Relaxed point defects in InGaTeO6 (P-31c)

Each is one defect in a periodic cell, named by the atoms that it adds and removes. Nearby atoms may have rearranged, and its site needn't be the most stable one. Unless it was free, the lattice is the bulk crystal's, which may come from another functional.

In in place of one O atom (Ga8In9O47Te8, charge +2, atomic moments summing to 0.9 μB), loosely relaxed in r2SCAN:
72
Lattice="-5.0809 -8.8003 0 5.0809 -8.8003 0 2.5404 -4.4002 9.194" pbc="T T T"
O 1.837 -8.79 1.13
O -0.69 -4.269 1.11
O 1.5 -2.898 1.12
O -0.926 -15.972 1.236
O 1.643 -14.809 1.245
O 1.619 -11.69 1.236
O 4.277 -10.455 1.185
O -0.847 -10.425 1.167
O -3.264 -8.739 1.222
O -0.912 -7.249 1.194
O 1.692 -5.951 1.217
O -0.698 -13.215 1.295
Ga -2.506 -10.258 2.139
Ga 2.524 -10.287 2.229
Te 2.518 -7.365 2.18
Ga 0.02 -5.894 2.242
Te 0.019 -11.739 2.29
Te -2.499 -7.323 2.275
Ga 0.028 -14.672 2.394
Te -0.009 -2.96 2.401
O 3.457 -14.741 3.287
O -1.635 -11.624 3.258
O -4.107 -10.439 3.316
O 0.878 -10.377 3.306
O -1.808 -8.781 3.301
O 3.271 -8.773 3.263
O 0.969 -7.285 3.312
O 0.741 -4.405 3.333
O 0.988 -16.058 3.355
O 0.729 -13.151 3.39
O 3.473 -11.632 3.375
O 3.383 -6.084 3.448
In -0.062 -8.836 4.549
In 0.209 -17.726 4.551
In -2.528 -13.033 4.594
In 2.553 -13.226 4.652
In 3.092 -7.368 5.339
O 1.765 -8.912 5.747
O 1.66 -5.881 5.742
O 1.887 -17.598 5.82
O 1.63 -14.741 5.835
O 4.408 -13.256 5.828
O -0.774 -13.147 5.82
O -3.438 -11.54 5.801
O 4.156 -10.35 5.849
O -0.921 -10.34 5.809
O -0.798 -7.229 5.834
O 1.701 -11.614 5.855
Te 2.57 -19.041 6.862
Ga 2.567 -16.068 6.89
Te -0.07 -14.693 6.871
Te 5.18 -14.697 6.867
Ga 5.076 -11.757 6.894
Ga 0.032 -11.727 6.858
Te 2.551 -10.237 6.892
O 0.983 -19.199 7.932
O 3.223 -17.607 7.945
O 3.557 -14.747 7.924
O 0.695 -13.26 7.912
O 5.877 -13.249 7.919
O -1.608 -11.527 7.939
O 0.962 -10.312 7.948
O 3.387 -8.768 7.91
O 0.9 -16.037 7.966
O 3.431 -11.575 7.964
O 0.852 -7.281 8.009
O -1.685 -14.613 8.121
Ga 2.549 -7.313 8.787
In 2.531 -13.224 9.094
In 2.569 -21.79 9.181
In 0.186 -17.668 9.152
In 4.935 -17.681 9.172

In in place of one O atom (Ga8In9O47Te8, charge +4, atomic moments summing to 0.7 μB), loosely relaxed in r2SCAN:
72
Lattice="-5.0809 -8.8003 0 5.0809 -8.8003 0 2.5404 -4.4002 9.194" pbc="T T T"
O -0.825 -10.437 1.126
O -0.689 -4.289 1.092
O 1.504 -2.918 1.061
O 1.649 -11.687 1.238
O 4.3 -10.446 1.175
O 1.9 -8.804 1.202
O -3.276 -8.749 1.202
O -0.877 -7.281 1.246
O 1.694 -5.98 1.249
O -0.893 -15.969 1.261
O 1.655 -14.819 1.263
O -0.685 -13.225 1.292
Ga -2.49 -10.28 2.077
Te 2.571 -7.355 2.197
Te 0.042 -11.74 2.27
Ga 2.553 -10.303 2.274
Te -2.506 -7.345 2.278
Ga 0.026 -5.924 2.291
Ga 0.061 -14.661 2.416
Te 0.003 -2.993 2.362
O -1.612 -11.616 3.234
O 3.452 -14.774 3.312
O -4.053 -10.514 3.277
O 0.888 -10.372 3.302
O -1.84 -8.815 3.293
O 0.746 -4.425 3.321
O 0.972 -16.092 3.381
O 0.74 -13.141 3.4
O 3.51 -11.62 3.378
O 3.362 -8.726 3.392
O 1.059 -7.301 3.405
O 3.417 -6.07 3.502
In 0.275 -17.822 4.464
In -0.123 -8.881 4.539
In 2.552 -13.21 4.634
In -2.53 -12.968 4.57
In 2.782 -7.322 5.201
O 1.625 -20.324 5.8
O 1.852 -17.601 5.817
O 1.554 -14.756 5.819
O -0.767 -13.215 5.843
O 4.368 -13.227 5.841
O -0.95 -10.379 5.806
O 4.169 -10.253 5.822
O 1.706 -8.931 5.757
O -0.805 -7.209 5.821
O 1.629 -5.754 5.78
O 1.707 -11.608 5.864
Ga 2.563 -16.081 6.85
Te 2.551 -19.043 6.877
Te 5.137 -14.667 6.888
Te -0.029 -14.624 6.937
Ga 0.043 -11.691 6.882
Ga 5.072 -11.735 6.881
Te 2.559 -10.22 6.891
O 0.975 -19.2 7.946
O 3.207 -17.596 7.932
O 0.822 -16.046 7.898
O 3.502 -14.741 7.914
O -1.612 -11.539 7.936
O 3.395 -8.748 7.867
O -1.656 -14.651 8.02
O 0.719 -13.22 7.95
O 5.837 -13.232 7.952
O 3.452 -11.541 7.958
O 0.972 -10.303 7.958
O 0.844 -7.261 7.991
Ga 2.541 -7.334 8.764
In 2.586 -13.196 9.13
In 2.556 -21.8 9.166
In 0.169 -17.696 9.174
In 4.926 -17.678 9.171

In in place of one Te atom (Ga8In9O48Te7, charge -3), loosely relaxed in r2SCAN:
72
Lattice="-5.0809 -8.8003 0 5.0809 -8.8003 0 2.5404 -4.4002 9.194" pbc="T T T"
In 2.536 -4.403 0.029
In 2.521 -13.243 0.056
In -5.032 -8.802 0.065
In -0.023 -8.753 0.056
O 1.548 -14.663 1.149
O -0.771 -7.205 1.148
O -0.758 -13.156 1.249
O 1.597 -11.628 1.239
O -0.859 -10.416 1.217
O 4.19 -10.406 1.24
O -3.314 -8.931 1.155
O 1.835 -8.766 1.238
O 4.109 -7.244 1.217
O 1.684 -5.965 1.25
O -0.707 -4.336 1.215
O 1.611 -2.878 1.249
Ga 0.052 -14.694 2.293
Te -0.011 -11.74 2.297
Ga 2.54 -10.267 2.297
Ga -2.537 -10.207 2.299
In -2.539 -7.332 2.298
Te 2.54 -7.319 2.297
Ga -0.053 -5.897 2.296
Te 0.013 -2.94 2.297
O -1.612 -11.679 3.343
O 3.393 -5.964 3.344
O 0.758 -4.359 3.342
O 0.768 -16.005 3.438
O 3.537 -14.663 3.445
O 0.711 -13.136 3.377
O 3.488 -11.628 3.356
O 0.89 -10.404 3.355
O 5.943 -10.419 3.376
O -1.762 -8.928 3.445
O 3.244 -8.768 3.354
O 0.971 -7.244 3.379
In 0.023 -17.558 4.528
In 2.569 -13.242 4.538
In -0.046 -8.797 4.537
In 2.535 -4.402 4.564
O -0.744 -13.246 5.834
O -3.407 -11.611 5.835
O 1.688 -11.639 5.82
O 4.161 -10.323 5.818
O 1.793 -8.841 5.822
O 1.796 -17.637 5.859
O -0.9 -16.024 5.854
O 1.597 -14.749 5.861
O 4.374 -13.219 5.871
O -0.922 -10.365 5.856
O -0.868 -7.207 5.876
O 1.594 -5.947 5.85
Te 2.551 -19.061 6.893
Ga 2.534 -16.123 6.892
Te -0.018 -14.679 6.893
Te 5.079 -14.656 6.921
Ga 0.006 -11.745 6.895
Ga 5.1 -11.722 6.894
Te 2.549 -10.273 6.867
Ga 2.521 -7.345 6.893
O 3.266 -17.617 7.93
O -1.624 -14.767 7.931
O 0.728 -13.244 7.924
O -1.675 -11.627 7.927
O 3.44 -11.603 7.916
O 0.945 -10.348 7.91
O 3.268 -8.846 7.936
O 0.943 -19.145 7.951
O 0.86 -16.023 7.953
O 3.465 -14.719 7.967
O 5.843 -13.235 7.968
O 0.862 -7.227 7.965

In in place of one Te atom (Ga8In9O48Te7, charge -2, atomic moments summing to 0.9 μB), loosely relaxed in r2SCAN:
72
Lattice="-5.0809 -8.8003 0 5.0809 -8.8003 0 2.5404 -4.4002 9.194" pbc="T T T"
In 0.019 -17.607 0.043
In 2.528 -13.212 0.036
In -0.003 -8.78 0.036
In 2.54 -4.402 0.019
O 1.56 -14.663 1.163
O -0.752 -13.159 1.25
O 1.597 -11.626 1.236
O -0.865 -10.413 1.221
O 4.189 -10.408 1.235
O -3.328 -8.917 1.168
O 1.837 -8.768 1.235
O -0.771 -7.235 1.174
O 4.117 -7.244 1.224
O 1.681 -5.969 1.248
O -0.711 -4.344 1.218
O 1.608 -2.878 1.247
Ga 0.029 -14.686 2.3
Te -0.005 -11.736 2.297
Ga 2.541 -10.266 2.297
Ga -2.542 -10.232 2.292
In -2.541 -7.334 2.297
Te 2.539 -7.325 2.298
Ga -0.037 -5.887 2.297
Te 0.006 -2.938 2.296
O -1.611 -11.672 3.343
O 3.393 -5.968 3.346
O 0.752 -4.359 3.345
O 0.774 -16.024 3.426
O 3.51 -14.651 3.419
O 0.711 -13.143 3.372
O 3.487 -11.625 3.359
O 0.891 -10.404 3.358
O 5.947 -10.413 3.369
O -1.756 -8.918 3.429
O 3.243 -8.768 3.358
O 0.963 -7.243 3.375
In 0.004 -17.581 4.55
In 2.556 -13.212 4.557
In -0.016 -8.804 4.557
In 2.539 -4.399 4.574
O 1.808 -17.641 5.839
O -0.894 -16.019 5.85
O 1.594 -14.747 5.844
O -0.743 -13.238 5.844
O -3.403 -11.613 5.84
O 1.679 -11.632 5.836
O 4.153 -10.333 5.828
O 1.799 -8.843 5.834
O -0.869 -7.203 5.845
O 1.599 -5.947 5.844
O 4.369 -13.218 5.858
O -0.918 -10.364 5.858
Te 2.553 -19.06 6.893
Ga 2.537 -16.125 6.876
Te -0.01 -14.673 6.893
Te 5.078 -14.66 6.9
Ga 0.006 -11.741 6.912
Ga 5.098 -11.724 6.893
Te 2.546 -10.273 6.886
Ga 2.527 -7.341 6.893
O 0.943 -19.141 7.946
O 3.268 -17.614 7.928
O 0.867 -16.025 7.942
O -1.618 -14.765 7.937
O 0.728 -13.247 7.942
O -1.672 -11.614 7.948
O 3.44 -11.607 7.929
O 0.949 -10.351 7.941
O 3.271 -8.842 7.943
O 3.468 -14.73 7.95
O 5.83 -13.238 7.958
O 0.863 -7.221 7.953
